Relaxed crystal structures

Zr4Mn5Ni3 (Amm2), relaxed in r2SCAN:
{"group": "Amm2", "cell": {"a": 8.256, "b": 5.153, "c": 8.707}, "sites": [["Zr", "4c", 0.1936, 0, 0], ["Zr", "4c", 0.3182, 0, 0.3297], ["Mn", "2a", 0, 0, 0.5125], ["Mn", "4c", 0.2635, 0, 0.6658], ["Mn", "4d", 0, 0.247, 0.2658], ["Ni", "2b", 0.5, 0, 0.8402], ["Ni", "4e", 0.5, 0.2427, 0.0815]]}

Zr4Mn3Fe3Ni2 (P-6m2), relaxed in r2SCAN:
{"group": "P-6m2", "cell": {"a": 5.116, "c": 8.149}, "sites": [["Zr", "2h", "1/3", "2/3", 0.1943], ["Zr", "2i", "2/3", "1/3", 0.3113], ["Ni", "2g", 0, 0, 0.2499], ["Mn", "3j", 0.833, 0.167, 0], ["Fe", "3k", 0.1669, 0.8331, 0.5]]}

Zr2MnZn (Fm-3m), relaxed in r2SCAN:
{"group": "Fm-3m", "cell": {"a": 6.703}, "sites": [["Zn", "4a", 0, 0, 0], ["Mn", "4b", 0.5, 0.5, 0.5], ["Zr", "8c", 0.25, 0.25, 0.25]]}

Zr4Mn3Fe3Ni2 (R-3m), relaxed in r2SCAN:
{"group": "R-3m", "cell": {"a": 5.103, "c": 24.503}, "sites": [["Zr", "6c", 0, 0, 0.0635], ["Zr", "6c", 0, 0, 0.4374], ["Ni", "6c", 0, 0, 0.2501], ["Mn", "9e", 0.5, 0, 0], ["Fe", "9d", 0.5, 0, 0.5]]}

Zr4Mn3Fe3Ni2 (Amm2), relaxed in r2SCAN:
{"group": "Amm2", "cell": {"a": 8.364, "b": 5.051, "c": 8.696}, "sites": [["Zr", "4c", 0.1834, 0, 0], ["Zr", "4c", 0.3114, 0, 0.3337], ["Mn", "4c", 0.2565, 0, 0.6649], ["Fe", "2a", 0, 0, 0.4992], ["Fe", "4d", 0, 0.2506, 0.2496], ["Mn", "2b", 0.5, 0, 0.8549], ["Ni", "4e", 0.5, 0.2483, 0.0956]]}
